Relaxed crystal structures

ZnCO3 (R-3c), relaxed in PBE:
{"group": "R-3c", "cell": {"a": 4.711, "c": 15.266}, "sites": [["Zn", "6b", 0, 0, 0], ["C", "6a", 0, 0, 0.25], ["O", "18e", 0.2748, 0, 0.25]]}

NaLa(CO3)2 (Pmc21), relaxed in PBE:
{"group": "Pmc2_1", "cell": {"a": 5.089, "b": 8.458, "c": 6.188}, "sites": [["La", "2a", 0, 0.1781, 0.757], ["Na", "2b", 0.5, 0.3878, 0.2414], ["C", "2a", 0, 0.4987, 0.9316], ["O", "2a", 0, 0.6511, 0.9432], ["O", "4c", 0.2183, 0.4201, 0.9205], ["C", "2b", 0.5, 0.967, 0.0671], ["O", "2b", 0.5, 0.8208, 0.1269], ["O", "4c", 0.2765, 0.0386, 0.043]]}

La2O2(CO3) (Cmcm), relaxed in PBE:
{"group": "Cmcm", "cell": {"a": 4.041, "b": 7.226, "c": 16.035}, "sites": [["La", "8f", 0, 0.1661, 0.0949], ["C", "4c", 0, 0.4277, 0.25], ["O", "4c", 0, 0.2501, 0.25], ["O", "8f", 0, 0.1654, 0.5565], ["O", "8f", 0, 0.487, 0.6786]]}

KLa(CO3)2 (Pmc21), relaxed in PBE:
{"group": "Pmc2_1", "cell": {"a": 5.159, "b": 8.385, "c": 6.572}, "sites": [["La", "2a", 0, 0.1781, 0.757], ["K", "2b", 0.5, 0.343, 0.2487], ["C", "2a", 0, 0.4947, 0.9335], ["O", "2a", 0, 0.6477, 0.9645], ["O", "4c", 0.2144, 0.4164, 0.9133], ["C", "2b", 0.5, 0.9682, 0.0701], ["O", "2b", 0.5, 0.8256, 0.1444], ["O", "4c", 0.2784, 0.0377, 0.0377]]}
